Relaxed structures: F-43m ZnS(110) on Fm-3m MgSe(100)

3 cells of ZnS(110) on 4 of MgSe(100), with [001] along [001]; the film is strained by +1.5% and −4.3% in the plane and +0.5% along its normal. The learned potential PET-MAD placed the film on the substrate, for up to three pairs of terminations. DFT then relaxed up to 6 Å on each side of the interface, with the rest of the substrate held and the rest of the film rigid, and the same atoms of each slab alone.

The interface (28 Mg, 30 S, 28 Se and 30 Zn atoms), relaxed in r2SCAN+rVV10:
116
Lattice="3.8544 3.8544 0 -7.7089 7.7089 0 0 0 50.4" pbc="T T F"
Se -1.921 5.774 6.784
Se 1.934 5.774 6.784
Se -5.775 9.629 6.784
Se -1.921 9.629 6.784
Mg -3.849 3.851 6.997
Mg 0.005 3.851 6.997
Mg -7.704 7.705 6.997
Mg -3.849 7.705 6.997
Mg -1.926 1.928 9.521
Mg 1.928 1.928 9.521
Mg -5.781 5.783 9.521
Mg -1.926 5.783 9.521
Se -0.002 3.852 9.627
Se 3.853 3.852 9.627
Se -3.856 7.706 9.627
Se -0.002 7.706 9.627
Mg 0 0 12.315
Se -1.927 1.927 12.315
Se 1.927 1.927 12.315
Mg -3.854 3.854 12.315
Mg 0 3.854 12.315
Se -5.782 5.782 12.315
Se -1.927 5.782 12.315
Mg -3.854 7.709 12.315
Se 0 0 15.041
Mg -1.927 1.927 15.041
Mg 1.927 1.927 15.041
Se -3.854 3.854 15.041
Se 0 3.854 15.041
Mg -5.782 5.782 15.041
Mg -1.927 5.782 15.041
Se -3.854 7.709 15.041
Mg 0 0 17.766
Se -1.927 1.927 17.766
Se 1.927 1.927 17.766
Mg -3.854 3.854 17.766
Mg 0 3.854 17.766
Se -5.782 5.782 17.766
Se -1.927 5.782 17.766
Mg -3.854 7.709 17.766
Mg 1.938 1.945 20.386
Mg -1.948 1.952 20.497
Se 0.038 3.819 20.471
Mg -5.764 5.769 20.5
Se -0.003 7.711 20.483
Se -3.893 7.752 20.474
Se 0.008 0.01 20.564
Mg -1.927 5.785 20.595
Se -1.932 1.936 23.111
Mg -0.001 3.845 23.08
Se -5.779 5.782 23.118
Mg -3.864 7.71 23.082
Mg 0.015 0.016 23.306
Se -1.931 5.779 23.335
Mg -3.853 3.865 23.382
Se 1.927 1.94 23.86
S -0.241 7.547 26.14
Zn 2.545 2.626 26.291
S 2.346 4.908 26.279
S -2.88 10.155 26.269
Zn 0.253 5.441 26.739
Zn -2.346 8.061 26.731
Zn -3.211 4.589 28.111
S 1.62 1.711 28.202
Zn -0.656 1.914 28.193
S -0.949 4.243 28.228
S -3.547 6.855 28.218
Zn -5.877 7.147 28.19
Zn 2.541 2.634 30.111
S 2.25 4.917 30.136
Zn -0.032 5.215 30.136
S -0.295 7.507 30.063
Zn -2.588 7.771 30.135
S -2.883 10.054 30.132
S 1.608 1.708 32.023
Zn -0.675 1.995 32.022
S -0.961 4.278 32.023
Zn -3.244 4.565 32.022
S -3.531 6.847 32.023
Zn -5.814 7.134 32.022
Zn 2.537 2.638 33.931
S 2.251 4.92 33.932
Zn -0.032 5.207 33.931
S -0.319 7.49 33.932
Zn -2.602 7.777 33.931
S -2.888 10.059 33.932
S 1.608 1.708 35.841
Zn -0.675 1.995 35.841
S -0.961 4.278 35.841
Zn -3.244 4.565 35.841
S -3.531 6.847 35.841
Zn -5.814 7.134 35.841
Zn 2.537 2.638 37.75
Zn -0.032 5.207 37.75
Zn -2.602 7.777 37.75
S 2.251 4.92 37.75
S -0.319 7.49 37.75
S -2.888 10.059 37.75
Zn -0.663 2.003 39.625
Zn -3.233 4.573 39.625
Zn -5.803 7.142 39.625
S 1.625 1.722 39.682
S -0.944 4.291 39.682
S -3.514 6.861 39.682
S 2.25 4.916 41.533
S -0.319 7.486 41.533
S -2.889 10.056 41.533
Zn 2.531 2.628 41.66
Zn -0.039 5.197 41.66
Zn -2.608 7.767 41.66
Zn -0.403 2.263 43.014
Zn -2.973 4.833 43.014
Zn -5.542 7.402 43.014
S 1.681 1.776 43.616
S -0.889 4.346 43.616
S -3.458 6.915 43.616

The strained slab of F-43m ZnS(110) alone (30 S and 30 Zn atoms), relaxed in r2SCAN+rVV10:
60
Lattice="3.8544 3.8544 0 -7.7089 7.7089 0 0 0 30.72" pbc="T T F"
S 2.326 4.991 6.629
S -0.244 7.561 6.628
S -2.814 10.131 6.629
Zn 2.813 2.909 7.232
Zn 0.243 5.48 7.232
Zn -2.327 8.049 7.232
Zn -0.678 1.988 8.586
Zn -3.248 4.557 8.586
Zn -5.818 7.127 8.586
S 1.611 1.707 8.714
S -0.959 4.277 8.714
S -3.529 6.846 8.714
Zn 2.551 2.648 10.621
S 2.27 4.937 10.566
Zn -0.018 5.218 10.621
S -0.299 7.506 10.566
Zn -2.588 7.787 10.621
S -2.869 10.075 10.566
S 1.608 1.708 12.498
Zn -0.675 1.995 12.498
S -0.961 4.278 12.498
Zn -3.244 4.565 12.498
S -3.531 6.847 12.498
Zn -5.814 7.134 12.498
Zn 2.537 2.638 14.407
S 2.251 4.92 14.407
Zn -0.032 5.207 14.407
S -0.319 7.49 14.407
Zn -2.602 7.777 14.407
S -2.888 10.059 14.407
S 1.608 1.708 16.316
Zn -0.675 1.995 16.316
S -0.961 4.278 16.316
Zn -3.244 4.565 16.316
S -3.531 6.847 16.316
Zn -5.814 7.134 16.316
Zn 2.537 2.638 18.225
S 2.251 4.92 18.226
Zn -0.032 5.207 18.225
S -0.319 7.49 18.226
Zn -2.602 7.777 18.225
S -2.888 10.059 18.226
Zn -0.663 2.003 20.101
Zn -3.233 4.573 20.101
Zn -5.803 7.142 20.101
S 1.625 1.722 20.157
S -0.944 4.291 20.157
S -3.514 6.861 20.157
S 2.25 4.916 22.009
S -0.319 7.486 22.009
S -2.889 10.056 22.009
Zn 2.531 2.628 22.135
Zn -0.039 5.197 22.135
Zn -2.608 7.767 22.135
Zn -0.403 2.263 23.489
Zn -2.973 4.833 23.489
Zn -5.542 7.402 23.489
S 1.681 1.776 24.092
S -0.889 4.346 24.092
S -3.458 6.915 24.092
